Relaxed structures from a DFT study of these cases:
- a single Ru adatom on bare θ-TaN(0001), ending in Ta
- a 2-atom Ru cluster on bare θ-TaN(0001), ending in Ta
- a 3-atom Ru cluster on bare θ-TaN(0001), ending in Ta
- a 4-atom Ru cluster on bare θ-TaN(0001), ending in Ta
- a 5-atom Ru cluster on bare θ-TaN(0001), ending in Ta
- a 6-atom Ru cluster on bare θ-TaN(0001), ending in Ta

They can include metastable forms and reference structures, such as a clean host or a free molecule. Learned potentials proposed many of the starting structures, and made any amorphous part.

A slab (N36Ru4Ta48), relaxed in PBEsol with the first 36 atoms held:
88
Lattice="10.1499 0 0 -5.0749 8.79 0 0 0 27.1" pbc="T T F"
Ta 0 0 2
Ta 5.075 0 2
Ta 2.537 1.465 2
Ta 7.612 1.465 2
Ta 0 2.93 2
Ta 5.075 2.93 2
Ta -2.538 4.395 2
Ta 2.537 4.395 2
Ta 0 5.86 2
Ta 5.075 5.86 2
Ta -2.538 7.325 2
Ta 2.537 7.325 2
N 3.383 0 3.44
N 8.458 0 3.44
N 0.846 1.465 3.44
N 5.921 1.465 3.44
N -1.692 2.93 3.44
N 3.383 2.93 3.44
N 0.846 4.395 3.44
N 5.921 4.395 3.44
N -1.692 5.86 3.44
N 3.383 5.86 3.44
N -4.229 7.325 3.44
N 0.846 7.325 3.44
Ta 0 0 4.88
Ta 5.075 0 4.88
Ta 2.537 1.465 4.88
Ta 7.612 1.465 4.88
Ta 0 2.93 4.88
Ta 5.075 2.93 4.88
Ta -2.538 4.395 4.88
Ta 2.537 4.395 4.88
Ta 0 5.86 4.88
Ta 5.075 5.86 4.88
Ta -2.538 7.325 4.88
Ta 2.537 7.325 4.88
N 3.379 0.003 6.313
N 8.46 0 6.315
N 0.846 1.467 6.316
N 5.922 1.467 6.314
N 3.382 2.932 6.315
N 8.457 2.929 6.316
N 0.845 4.394 6.313
N 5.92 4.394 6.316
N -1.694 5.856 6.316
N 3.385 5.862 6.316
N 0.85 7.323 6.313
N 5.92 7.324 6.313
Ta 0 5.857 7.75
Ta -2.54 7.324 7.75
Ta -0.001 8.789 7.742
Ta 2.533 1.471 7.759
Ta 7.615 1.467 7.76
Ta -0.001 2.929 7.759
Ta 5.074 2.934 7.76
Ta 2.535 4.393 7.757
Ta 7.61 4.391 7.764
Ta 5.075 5.859 7.759
Ta 2.544 7.324 7.759
Ta 5.074 8.788 7.757
N 3.368 0.008 9.141
N 5.919 1.462 9.149
N 0.854 4.377 9.149
N 0.86 7.316 9.141
N 5.901 7.323 9.149
N 8.48 0 9.158
N 0.829 1.468 9.172
N -1.688 2.929 9.164
N 3.372 2.949 9.158
N 5.917 4.398 9.164
N -1.701 5.844 9.159
N 3.394 5.847 9.172
Ta 0.01 0.019 10.621
Ta 7.594 1.438 10.647
Ta -0.018 2.949 10.625
Ta 5.061 2.901 10.648
Ta 2.548 4.413 10.621
Ta 0.01 5.845 10.626
Ta 5.1 5.854 10.625
Ta -2.556 7.327 10.626
Ta -0.012 8.77 10.596
Ta 2.532 1.468 10.656
Ta -2.529 4.41 10.664
Ta 2.543 7.322 10.657
Ru 5.921 1.462 12.489
Ru -1.623 5.98 12.491
Ru 0.821 7.347 12.492
Ru -1.661 8.78 12.492

A slab (N36Ru4Ta48), relaxed in PBEsol with the first 36 atoms held:
88
Lattice="10.1499 0 0 -5.0749 8.79 0 0 0 27.1" pbc="T T F"
Ta 0 0 2
Ta 5.075 0 2
Ta 2.537 1.465 2
Ta 7.612 1.465 2
Ta 0 2.93 2
Ta 5.075 2.93 2
Ta -2.538 4.395 2
Ta 2.537 4.395 2
Ta 0 5.86 2
Ta 5.075 5.86 2
Ta -2.538 7.325 2
Ta 2.537 7.325 2
N 3.383 0 3.44
N 8.458 0 3.44
N 0.846 1.465 3.44
N 5.921 1.465 3.44
N -1.692 2.93 3.44
N 3.383 2.93 3.44
N 0.846 4.395 3.44
N 5.921 4.395 3.44
N -1.692 5.86 3.44
N 3.383 5.86 3.44
N -4.229 7.325 3.44
N 0.846 7.325 3.44
Ta 0 0 4.88
Ta 5.075 0 4.88
Ta 2.537 1.465 4.88
Ta 7.612 1.465 4.88
Ta 0 2.93 4.88
Ta 5.075 2.93 4.88
Ta -2.538 4.395 4.88
Ta 2.537 4.395 4.88
Ta 0 5.86 4.88
Ta 5.075 5.86 4.88
Ta -2.538 7.325 4.88
Ta 2.537 7.325 4.88
N 3.389 -0.001 6.321
N 8.455 0 6.315
N 0.841 1.465 6.307
N 5.915 1.465 6.331
N 3.389 2.931 6.321
N 8.455 2.931 6.315
N 0.847 4.398 6.315
N 5.918 4.389 6.322
N -1.689 5.864 6.314
N 3.385 5.856 6.314
N -4.228 7.322 6.315
N 0.843 7.331 6.322
Ta 2.529 1.465 7.74
Ta -0.007 2.938 7.745
Ta -2.534 4.404 7.748
Ta 2.541 7.316 7.748
Ta 5.068 8.782 7.745
Ta 7.612 1.465 7.757
Ta 5.072 2.932 7.786
Ta 2.538 4.388 7.755
Ta 0.008 5.867 7.756
Ta 5.083 5.853 7.756
Ta -2.537 7.332 7.755
Ta -0.003 8.789 7.786
N 0.784 1.465 9.122
N -1.669 2.961 9.139
N 3.41 5.819 9.149
N -1.665 5.902 9.149
N 3.406 8.759 9.138
N 5.916 1.465 9.194
N 3.355 2.934 9.165
N 0.846 4.396 9.173
N 5.934 4.412 9.175
N -4.229 7.324 9.173
N 0.86 7.308 9.175
N -1.72 8.787 9.165
Ta 2.381 1.465 10.542
Ta 7.625 1.466 10.635
Ta -0.025 2.964 10.619
Ta 2.521 4.36 10.634
Ta -2.481 4.501 10.593
Ta 0.012 5.866 10.626
Ta 5.087 5.855 10.625
Ta 2.595 7.219 10.593
Ta -2.554 7.36 10.633
Ta 5.05 8.756 10.619
Ta 5.106 0.03 10.766
Ta 5.107 2.902 10.765
Ru 3.86 1.469 12.447
Ru 7.042 2.963 12.46
Ru 1.965 8.756 12.46
Ru 5.714 1.465 13.814

A slab (N36Ru4Ta48, net moment 1.5 μB), relaxed in PBEsol with the first 36 atoms held:
88
Lattice="10.1499 0 0 -5.0749 8.79 0 0 0 27.1" pbc="T T F"
Ta 0 0 2
Ta 5.075 0 2
Ta 2.537 1.465 2
Ta 7.612 1.465 2
Ta 0 2.93 2
Ta 5.075 2.93 2
Ta -2.538 4.395 2
Ta 2.537 4.395 2
Ta 0 5.86 2
Ta 5.075 5.86 2
Ta -2.538 7.325 2
Ta 2.537 7.325 2
N 3.383 0 3.44
N 8.458 0 3.44
N 0.846 1.465 3.44
N 5.921 1.465 3.44
N -1.692 2.93 3.44
N 3.383 2.93 3.44
N 0.846 4.395 3.44
N 5.921 4.395 3.44
N -1.692 5.86 3.44
N 3.383 5.86 3.44
N -4.229 7.325 3.44
N 0.846 7.325 3.44
Ta 0 0 4.88
Ta 5.075 0 4.88
Ta 2.537 1.465 4.88
Ta 7.612 1.465 4.88
Ta 0 2.93 4.88
Ta 5.075 2.93 4.88
Ta -2.538 4.395 4.88
Ta 2.537 4.395 4.88
Ta 0 5.86 4.88
Ta 5.075 5.86 4.88
Ta -2.538 7.325 4.88
Ta 2.537 7.325 4.88
N 3.383 -0.001 6.312
N 8.458 0.002 6.314
N 0.844 1.466 6.314
N 5.919 1.464 6.314
N -1.692 2.931 6.312
N 3.383 2.928 6.314
N 0.847 4.395 6.314
N 5.919 4.393 6.316
N -1.69 5.86 6.316
N 3.384 5.86 6.312
N -4.23 7.327 6.316
N 0.847 7.325 6.314
Ta -0.003 0.004 7.758
Ta 5.074 0.001 7.756
Ta 2.538 1.464 7.756
Ta 7.613 1.466 7.756
Ta -0.001 2.929 7.756
Ta 5.072 2.926 7.758
Ta -2.538 4.395 7.756
Ta 2.537 4.396 7.756
Ta 0.005 5.86 7.758
Ta 5.075 5.86 7.756
Ta -2.538 7.325 7.756
Ta 2.537 7.324 7.756
N 3.389 0.009 9.155
N 8.439 0.007 9.16
N 5.924 1.444 9.16
N 0.849 1.486 9.16
N -1.687 2.921 9.155
N 3.364 2.923 9.16
N 0.862 4.382 9.16
N 5.913 4.382 9.153
N -1.677 5.86 9.153
N 3.372 5.86 9.155
N -4.237 7.338 9.153
N 0.862 7.338 9.16
Ta -0.02 0.034 10.637
Ta 2.493 1.453 10.62
Ta 7.567 1.477 10.62
Ta 5.055 2.896 10.637
Ta 0.013 2.975 10.62
Ta -2.529 4.381 10.649
Ta 2.57 4.362 10.62
Ta 0.039 5.86 10.637
Ta 5.058 5.86 10.649
Ta -2.529 7.34 10.648
Ta 2.57 7.358 10.62
Ta 0.012 8.746 10.62
Ru 5.954 4.453 12.527
Ru -1.759 5.86 12.527
Ru -4.195 7.268 12.527
Ru -3.383 5.86 14.329

A slab (N36Ru4Ta48, net moment 4 μB), relaxed in r2SCAN+rVV10 with the first 36 atoms held:
88
Lattice="10.1499 0 0 -5.0749 8.79 0 0 0 27.1" pbc="T T F"
Ta 0 0 2
Ta 5.075 0 2
Ta 2.537 1.465 2
Ta 7.612 1.465 2
Ta 0 2.93 2
Ta 5.075 2.93 2
Ta -2.538 4.395 2
Ta 2.537 4.395 2
Ta 0 5.86 2
Ta 5.075 5.86 2
Ta -2.538 7.325 2
Ta 2.537 7.325 2
N 3.383 0 3.44
N 8.458 0 3.44
N 0.846 1.465 3.44
N 5.921 1.465 3.44
N -1.692 2.93 3.44
N 3.383 2.93 3.44
N 0.846 4.395 3.44
N 5.921 4.395 3.44
N -1.692 5.86 3.44
N 3.383 5.86 3.44
N -4.229 7.325 3.44
N 0.846 7.325 3.44
Ta 0 0 4.88
Ta 5.075 0 4.88
Ta 2.537 1.465 4.88
Ta 7.612 1.465 4.88
Ta 0 2.93 4.88
Ta 5.075 2.93 4.88
Ta -2.538 4.395 4.88
Ta 2.537 4.395 4.88
Ta 0 5.86 4.88
Ta 5.075 5.86 4.88
Ta -2.538 7.325 4.88
Ta 2.537 7.325 4.88
N 3.383 0 6.318
N 0.844 1.464 6.319
N 5.921 1.464 6.32
N 3.386 2.932 6.322
N 8.457 2.929 6.316
N 0.847 4.397 6.319
N 5.921 4.395 6.32
N -1.694 5.861 6.321
N 3.385 5.86 6.319
N 0.846 7.327 6.32
N 5.919 7.325 6.32
N 3.383 8.788 6.321
Ta 5.074 -0.001 7.77
Ta 2.538 1.467 7.763
Ta 7.611 1.465 7.767
Ta -0.001 2.931 7.761
Ta 5.078 2.931 7.771
Ta 2.538 4.395 7.769
Ta 7.609 4.392 7.766
Ta -0.002 5.861 7.762
Ta 5.075 5.862 7.773
Ta -2.538 7.327 7.768
Ta 2.54 7.325 7.769
Ta 5.074 8.788 7.77
N 5.929 1.447 9.192
N 0.839 1.466 9.175
N 3.393 2.93 9.172
N 8.444 2.916 9.152
N 0.844 4.406 9.161
N 5.917 4.407 9.175
N -1.697 5.872 9.185
N 3.399 5.875 9.184
N 0.857 7.344 9.177
N 5.91 7.316 9.181
N -1.681 8.788 9.16
N 3.372 8.787 9.179
Ta 7.626 1.436 10.65
Ta 2.531 7.323 10.647
Ta -0.001 0.021 10.668
Ta 5.074 0.005 10.657
Ta 2.546 1.457 10.662
Ta -0.038 2.947 10.654
Ta 5.061 2.914 10.668
Ta -2.535 4.404 10.672
Ta 2.556 4.426 10.686
Ta 0.001 5.877 10.656
Ta 5.104 5.854 10.662
Ta -2.529 7.326 10.668
Ru 0.881 1.556 12.517
Ru 3.34 2.936 12.528
Ru 0.817 4.308 12.537
Ru -1.714 5.829 12.503

A slab (N36Ru4Ta48), relaxed in RPBE with the first 36 atoms held:
88
Lattice="10.1499 0 0 -5.0749 8.79 0 0 0 27.1" pbc="T T F"
Ta 0 0 2
Ta 5.075 0 2
Ta 2.537 1.465 2
Ta 7.612 1.465 2
Ta 0 2.93 2
Ta 5.075 2.93 2
Ta -2.538 4.395 2
Ta 2.537 4.395 2
Ta 0 5.86 2
Ta 5.075 5.86 2
Ta -2.538 7.325 2
Ta 2.537 7.325 2
N 3.383 0 3.44
N 8.458 0 3.44
N 0.846 1.465 3.44
N 5.921 1.465 3.44
N -1.692 2.93 3.44
N 3.383 2.93 3.44
N 0.846 4.395 3.44
N 5.921 4.395 3.44
N -1.692 5.86 3.44
N 3.383 5.86 3.44
N -4.229 7.325 3.44
N 0.846 7.325 3.44
Ta 0 0 4.88
Ta 5.075 0 4.88
Ta 2.537 1.465 4.88
Ta 7.612 1.465 4.88
Ta 0 2.93 4.88
Ta 5.075 2.93 4.88
Ta -2.538 4.395 4.88
Ta 2.537 4.395 4.88
Ta 0 5.86 4.88
Ta 5.075 5.86 4.88
Ta -2.538 7.325 4.88
Ta 2.537 7.325 4.88
N 3.383 0.001 6.34
N 0.844 1.464 6.341
N 5.921 1.464 6.342
N 3.385 2.932 6.345
N 8.457 2.929 6.338
N 0.847 4.397 6.342
N 5.921 4.395 6.342
N -1.693 5.861 6.344
N 3.384 5.859 6.341
N 0.845 7.326 6.342
N 5.919 7.325 6.342
N 3.383 8.788 6.343
Ta 5.074 0 7.813
Ta 2.538 1.467 7.809
Ta 7.611 1.465 7.81
Ta -0.001 2.931 7.807
Ta 5.078 2.932 7.814
Ta 2.538 4.395 7.815
Ta 7.609 4.392 7.811
Ta -0.002 5.861 7.809
Ta 5.075 5.862 7.815
Ta -2.538 7.327 7.811
Ta 2.539 7.325 7.812
Ta 5.074 8.788 7.812
N 3.392 0.001 9.227
N 0.839 1.463 9.242
N 3.394 2.931 9.241
N 8.446 2.917 9.221
N 0.845 4.406 9.231
N 5.92 4.406 9.241
N 0.855 7.345 9.245
N 5.909 7.316 9.244
N 3.372 8.785 9.243
N 5.931 1.448 9.257
N -1.698 5.872 9.255
N 3.399 5.873 9.252
Ta 5.073 0.008 10.74
Ta 7.621 1.438 10.732
Ta -0.033 2.941 10.741
Ta 5.1 5.853 10.744
Ta -2.534 7.331 10.749
Ta 2.532 7.324 10.728
Ta -0.003 0.01 10.751
Ta 2.544 1.46 10.757
Ta 5.067 2.918 10.752
Ta -2.531 4.406 10.763
Ta 2.556 4.421 10.777
Ta 0 5.88 10.75
Ru -1.732 5.85 12.638
Ru 0.86 1.525 12.652
Ru 3.369 2.947 12.662
Ru 0.796 4.299 12.677

A slab (N36Ru4Ta48, net moment 6 μB), relaxed in r2SCAN+rVV10 with the first 36 atoms held:
88
Lattice="10.1499 0 0 -5.0749 8.79 0 0 0 27.1" pbc="T T F"
Ta 0 0 2
Ta 5.075 0 2
Ta 2.537 1.465 2
Ta 7.612 1.465 2
Ta 0 2.93 2
Ta 5.075 2.93 2
Ta -2.538 4.395 2
Ta 2.537 4.395 2
Ta 0 5.86 2
Ta 5.075 5.86 2
Ta -2.538 7.325 2
Ta 2.537 7.325 2
N 3.383 0 3.44
N 8.458 0 3.44
N 0.846 1.465 3.44
N 5.921 1.465 3.44
N -1.692 2.93 3.44
N 3.383 2.93 3.44
N 0.846 4.395 3.44
N 5.921 4.395 3.44
N -1.692 5.86 3.44
N 3.383 5.86 3.44
N -4.229 7.325 3.44
N 0.846 7.325 3.44
Ta 0 0 4.88
Ta 5.075 0 4.88
Ta 2.537 1.465 4.88
Ta 7.612 1.465 4.88
Ta 0 2.93 4.88
Ta 5.075 2.93 4.88
Ta -2.538 4.395 4.88
Ta 2.537 4.395 4.88
Ta 0 5.86 4.88
Ta 5.075 5.86 4.88
Ta -2.538 7.325 4.88
Ta 2.537 7.325 4.88
N 3.39 -0.001 6.327
N 0.84 1.465 6.314
N 5.914 1.465 6.338
N 3.39 2.931 6.327
N 8.455 2.931 6.321
N 0.847 4.397 6.321
N 5.918 4.389 6.329
N -1.689 5.865 6.32
N 3.386 5.855 6.32
N -4.228 7.323 6.321
N 0.843 7.331 6.329
N 3.38 8.789 6.321
Ta 5.073 -0.001 7.799
Ta 2.53 1.465 7.751
Ta 7.611 1.465 7.764
Ta -0.008 2.937 7.756
Ta 5.073 2.931 7.799
Ta -2.535 4.404 7.76
Ta 2.539 4.387 7.766
Ta 0.008 5.867 7.767
Ta 5.083 5.853 7.766
Ta -2.536 7.333 7.766
Ta 2.54 7.316 7.76
Ta 5.067 8.783 7.756
N 0.787 1.465 9.14
N 3.354 0 9.184
N 5.919 1.465 9.224
N 3.354 2.93 9.184
N -1.671 2.964 9.156
N 0.846 4.395 9.191
N 5.937 4.414 9.194
N 3.408 5.817 9.166
N -1.667 5.903 9.166
N -4.229 7.326 9.191
N 0.862 7.306 9.194
N 3.404 8.756 9.156
Ta 2.368 1.465 10.57
Ta 7.648 1.465 10.643
Ta -0.032 2.961 10.649
Ta -2.475 4.526 10.624
Ta 2.6 7.194 10.624
Ta 5.042 8.759 10.649
Ta 2.522 4.353 10.662
Ta 0.014 5.861 10.651
Ta 5.089 5.859 10.651
Ta -2.553 7.366 10.662
Ta 5.125 0.021 10.802
Ta 5.125 2.909 10.802
Ru 3.869 1.467 12.456
Ru 7.067 2.955 12.472
Ru 1.992 8.764 12.471
Ru 5.709 1.465 13.909

A slab (N36Ru4Ta48, net moment 0.5 μB), relaxed in RPBE with the first 36 atoms held:
88
Lattice="10.1499 0 0 -5.0749 8.79 0 0 0 27.1" pbc="T T F"
Ta 0 0 2
Ta 5.075 0 2
Ta 2.537 1.465 2
Ta 7.612 1.465 2
Ta 0 2.93 2
Ta 5.075 2.93 2
Ta -2.538 4.395 2
Ta 2.537 4.395 2
Ta 0 5.86 2
Ta 5.075 5.86 2
Ta -2.538 7.325 2
Ta 2.537 7.325 2
N 3.383 0 3.44
N 8.458 0 3.44
N 0.846 1.465 3.44
N 5.921 1.465 3.44
N -1.692 2.93 3.44
N 3.383 2.93 3.44
N 0.846 4.395 3.44
N 5.921 4.395 3.44
N -1.692 5.86 3.44
N 3.383 5.86 3.44
N -4.229 7.325 3.44
N 0.846 7.325 3.44
Ta 0 0 4.88
Ta 5.075 0 4.88
Ta 2.537 1.465 4.88
Ta 7.612 1.465 4.88
Ta 0 2.93 4.88
Ta 5.075 2.93 4.88
Ta -2.538 4.395 4.88
Ta 2.537 4.395 4.88
Ta 0 5.86 4.88
Ta 5.075 5.86 4.88
Ta -2.538 7.325 4.88
Ta 2.537 7.325 4.88
N 3.389 -0.001 6.348
N 8.455 0 6.344
N 0.841 1.465 6.335
N 3.389 2.931 6.348
N 8.455 2.93 6.344
N 0.847 4.397 6.343
N 5.918 4.39 6.35
N -1.69 5.864 6.341
N 3.385 5.856 6.341
N -4.228 7.323 6.343
N 0.843 7.33 6.35
N 5.916 1.465 6.36
Ta 5.073 -0.001 7.843
Ta 2.531 1.465 7.794
Ta 7.611 1.465 7.818
Ta -0.007 2.937 7.799
Ta 5.073 2.931 7.843
Ta -2.535 4.402 7.804
Ta 2.539 4.389 7.809
Ta 0.008 5.867 7.81
Ta 5.082 5.853 7.81
Ta -2.536 7.331 7.809
Ta 2.54 7.318 7.804
Ta 5.068 8.784 7.799
N 0.793 1.465 9.203
N 3.357 2.934 9.248
N -1.672 2.958 9.226
N 3.407 5.822 9.232
N -1.667 5.898 9.232
N -1.718 8.786 9.248
N 3.403 8.763 9.226
N 5.915 1.465 9.294
N 0.846 4.396 9.256
N 5.933 4.411 9.259
N -4.229 7.324 9.256
N 0.858 7.309 9.259
Ta 2.394 1.465 10.647
Ta -0.02 2.962 10.727
Ta 2.522 4.363 10.742
Ta -2.482 4.498 10.701
Ta 0.014 5.865 10.735
Ta 5.088 5.856 10.735
Ta 2.593 7.222 10.701
Ta -2.553 7.357 10.742
Ta 5.055 8.758 10.727
Ta 7.624 1.465 10.768
Ta 5.105 0.028 10.9
Ta 5.105 2.902 10.9
Ru 3.842 1.466 12.624
Ru 7.046 2.981 12.633
Ru 1.97 8.738 12.633
Ru 5.713 1.465 14.052

A slab (N36Ru5Ta48), relaxed in PBEsol with the first 36 atoms held:
89
Lattice="10.1499 0 0 -5.0749 8.79 0 0 0 27.1" pbc="T T F"
Ta 0 0 2
Ta 5.075 0 2
Ta 2.537 1.465 2
Ta 7.612 1.465 2
Ta 0 2.93 2
Ta 5.075 2.93 2
Ta -2.538 4.395 2
Ta 2.537 4.395 2
Ta 0 5.86 2
Ta 5.075 5.86 2
Ta -2.538 7.325 2
Ta 2.537 7.325 2
N 3.383 0 3.44
N 8.458 0 3.44
N 0.846 1.465 3.44
N 5.921 1.465 3.44
N -1.692 2.93 3.44
N 3.383 2.93 3.44
N 0.846 4.395 3.44
N 5.921 4.395 3.44
N -1.692 5.86 3.44
N 3.383 5.86 3.44
N -4.229 7.325 3.44
N 0.846 7.325 3.44
Ta 0 0 4.88
Ta 5.075 0 4.88
Ta 2.537 1.465 4.88
Ta 7.612 1.465 4.88
Ta 0 2.93 4.88
Ta 5.075 2.93 4.88
Ta -2.538 4.395 4.88
Ta 2.537 4.395 4.88
Ta 0 5.86 4.88
Ta 5.075 5.86 4.88
Ta -2.538 7.325 4.88
Ta 2.537 7.325 4.88
N 3.385 0 6.317
N 8.453 0 6.309
N 0.85 1.467 6.309
N 5.919 1.466 6.314
N 3.384 2.929 6.316
N 8.456 2.933 6.316
N 0.846 4.396 6.314
N 5.921 4.394 6.314
N -1.692 5.861 6.316
N 3.381 5.857 6.316
N -4.226 7.323 6.309
N 0.844 7.324 6.314
Ta -0.001 0 7.734
Ta 5.073 0 7.759
Ta 2.543 1.467 7.76
Ta 7.609 1.467 7.752
Ta 0.001 2.933 7.751
Ta 5.073 2.93 7.762
Ta 2.534 4.394 7.763
Ta 7.609 4.396 7.763
Ta -0.002 5.86 7.762
Ta 5.076 5.857 7.751
Ta -2.532 7.324 7.76
Ta 2.534 7.323 7.752
N 8.445 0 9.126
N 0.858 1.468 9.138
N -4.216 7.323 9.138
N 3.4 0 9.16
N 5.895 1.469 9.165
N 3.392 2.929 9.175
N 8.45 2.943 9.16
N 0.843 4.41 9.152
N 5.918 4.38 9.152
N 3.374 5.847 9.16
N -1.683 5.861 9.176
N 0.82 7.321 9.165
Ta 5.07 -0.001 10.622
Ta 10.144 0 10.563
Ta 7.588 1.472 10.644
Ta -0.001 2.928 10.632
Ta 5.08 2.951 10.635
Ta 0.004 5.839 10.635
Ta 5.074 5.861 10.632
Ta 2.512 7.319 10.644
Ta 2.53 1.455 10.653
Ta -2.517 4.38 10.655
Ta 2.558 4.409 10.656
Ta -2.545 7.336 10.653
Ru 0.767 1.411 12.525
Ru 8.521 2.805 12.519
Ru 3.449 5.986 12.52
Ru 5.837 7.376 12.527
Ru 3.533 8.788 12.538

A slab (N36Ru5Ta48), relaxed in PBEsol with the first 36 atoms held:
89
Lattice="10.1499 0 0 -5.0749 8.79 0 0 0 27.1" pbc="T T F"
Ta 0 0 2
Ta 5.075 0 2
Ta 2.537 1.465 2
Ta 7.612 1.465 2
Ta 0 2.93 2
Ta 5.075 2.93 2
Ta -2.538 4.395 2
Ta 2.537 4.395 2
Ta 0 5.86 2
Ta 5.075 5.86 2
Ta -2.538 7.325 2
Ta 2.537 7.325 2
N 3.383 0 3.44
N 8.458 0 3.44
N 0.846 1.465 3.44
N 5.921 1.465 3.44
N -1.692 2.93 3.44
N 3.383 2.93 3.44
N 0.846 4.395 3.44
N 5.921 4.395 3.44
N -1.692 5.86 3.44
N 3.383 5.86 3.44
N -4.229 7.325 3.44
N 0.846 7.325 3.44
Ta 0 0 4.88
Ta 5.075 0 4.88
Ta 2.537 1.465 4.88
Ta 7.612 1.465 4.88
Ta 0 2.93 4.88
Ta 5.075 2.93 4.88
Ta -2.538 4.395 4.88
Ta 2.537 4.395 4.88
Ta 0 5.86 4.88
Ta 5.075 5.86 4.88
Ta -2.538 7.325 4.88
Ta 2.537 7.325 4.88
N 0.844 1.462 6.318
N 5.923 1.464 6.307
N -1.691 2.933 6.315
N 3.381 2.931 6.307
N 0.844 4.393 6.314
N 5.926 4.404 6.319
N -1.694 5.861 6.323
N 3.385 5.862 6.315
N -4.228 7.324 6.323
N 0.843 7.322 6.318
N -1.693 8.788 6.316
N 3.382 8.788 6.313
Ta 5.076 0.003 7.749
Ta 2.539 1.468 7.748
Ta 7.613 1.467 7.747
Ta 5.08 2.939 7.734
Ta 2.539 4.396 7.747
Ta 0 2.923 7.758
Ta -2.53 4.4 7.77
Ta -0.004 5.851 7.76
Ta 5.075 5.869 7.769
Ta -2.538 7.326 7.772
Ta 2.531 7.322 7.757
Ta 5.069 8.782 7.76
N 3.399 0.029 9.146
N 5.946 1.482 9.112
N 3.385 2.96 9.111
N 0.836 1.465 9.173
N -1.683 2.914 9.171
N 0.867 4.355 9.152
N 5.923 4.398 9.172
N -1.689 5.852 9.196
N 3.364 5.86 9.169
N 0.851 7.317 9.172
N 5.91 7.324 9.193
N 3.338 8.789 9.151
Ta 5.116 0.031 10.632
Ta 10.052 0.002 10.627
Ta 2.545 1.514 10.63
Ta 7.592 1.461 10.612
Ta -0.002 2.88 10.639
Ta 5.069 2.919 10.565
Ta 2.545 4.372 10.613
Ta 0.053 5.777 10.626
Ta 2.497 7.299 10.636
Ta 7.601 4.336 10.692
Ta 5.023 5.821 10.686
Ta -2.489 7.394 10.673
Ru 1.499 0.329 12.475
Ru -0.498 7.32 12.472
Ru 5.788 4.194 12.553
Ru -3.185 6.253 12.666
Ru -2.241 7.87 14.043

A slab (N36Ru5Ta48, net moment 5.8 μB), relaxed in r2SCAN+rVV10 with the first 36 atoms held:
89
Lattice="10.1499 0 0 -5.0749 8.79 0 0 0 27.1" pbc="T T F"
Ta 0 0 2
Ta 5.075 0 2
Ta 2.537 1.465 2
Ta 7.612 1.465 2
Ta 0 2.93 2
Ta 5.075 2.93 2
Ta -2.538 4.395 2
Ta 2.537 4.395 2
Ta 0 5.86 2
Ta 5.075 5.86 2
Ta -2.538 7.325 2
Ta 2.537 7.325 2
N 3.383 0 3.44
N 8.458 0 3.44
N 0.846 1.465 3.44
N 5.921 1.465 3.44
N -1.692 2.93 3.44
N 3.383 2.93 3.44
N 0.846 4.395 3.44
N 5.921 4.395 3.44
N -1.692 5.86 3.44
N 3.383 5.86 3.44
N -4.229 7.325 3.44
N 0.846 7.325 3.44
Ta 0 0 4.88
Ta 5.075 0 4.88
Ta 2.537 1.465 4.88
Ta 7.612 1.465 4.88
Ta 0 2.93 4.88
Ta 5.075 2.93 4.88
Ta -2.538 4.395 4.88
Ta 2.537 4.395 4.88
Ta 0 5.86 4.88
Ta 5.075 5.86 4.88
Ta -2.538 7.325 4.88
Ta 2.537 7.325 4.88
N 3.385 0 6.323
N 8.453 0 6.316
N 0.849 1.467 6.316
N 5.919 1.466 6.32
N 3.384 2.929 6.322
N 8.456 2.932 6.322
N 0.846 4.396 6.32
N 5.921 4.394 6.32
N -1.691 5.861 6.322
N 3.381 5.858 6.322
N -4.226 7.323 6.316
N 0.844 7.324 6.32
Ta -0.001 0 7.746
Ta 5.074 0 7.77
Ta 2.542 1.466 7.772
Ta 7.61 1.466 7.765
Ta 0 2.932 7.763
Ta 5.073 2.93 7.772
Ta 2.535 4.394 7.773
Ta 7.609 4.396 7.773
Ta -0.002 5.86 7.772
Ta 5.075 5.858 7.763
Ta -2.533 7.324 7.772
Ta 2.535 7.324 7.765
N 3.399 0 9.18
N 8.447 0 9.152
N 0.856 1.467 9.16
N 5.898 1.468 9.183
N -1.7 2.945 9.181
N 3.391 2.929 9.19
N 0.842 4.409 9.169
N 5.917 4.381 9.169
N 3.375 5.845 9.181
N -1.684 5.861 9.19
N -4.218 7.323 9.16
N 0.823 7.322 9.183
Ta 5.071 0 10.649
Ta 10.144 0 10.589
Ta 2.53 1.458 10.679
Ta 7.588 1.476 10.674
Ta -0.002 2.935 10.658
Ta 5.08 2.948 10.662
Ta -2.523 4.395 10.675
Ta 2.552 4.395 10.675
Ta 0.005 5.842 10.662
Ta 5.073 5.855 10.658
Ta -2.544 7.332 10.679
Ta 2.513 7.314 10.674
Ru 8.622 0 12.581
Ru 0.759 1.408 12.575
Ru -1.62 2.805 12.565
Ru 3.455 5.985 12.565
Ru 5.832 7.381 12.576
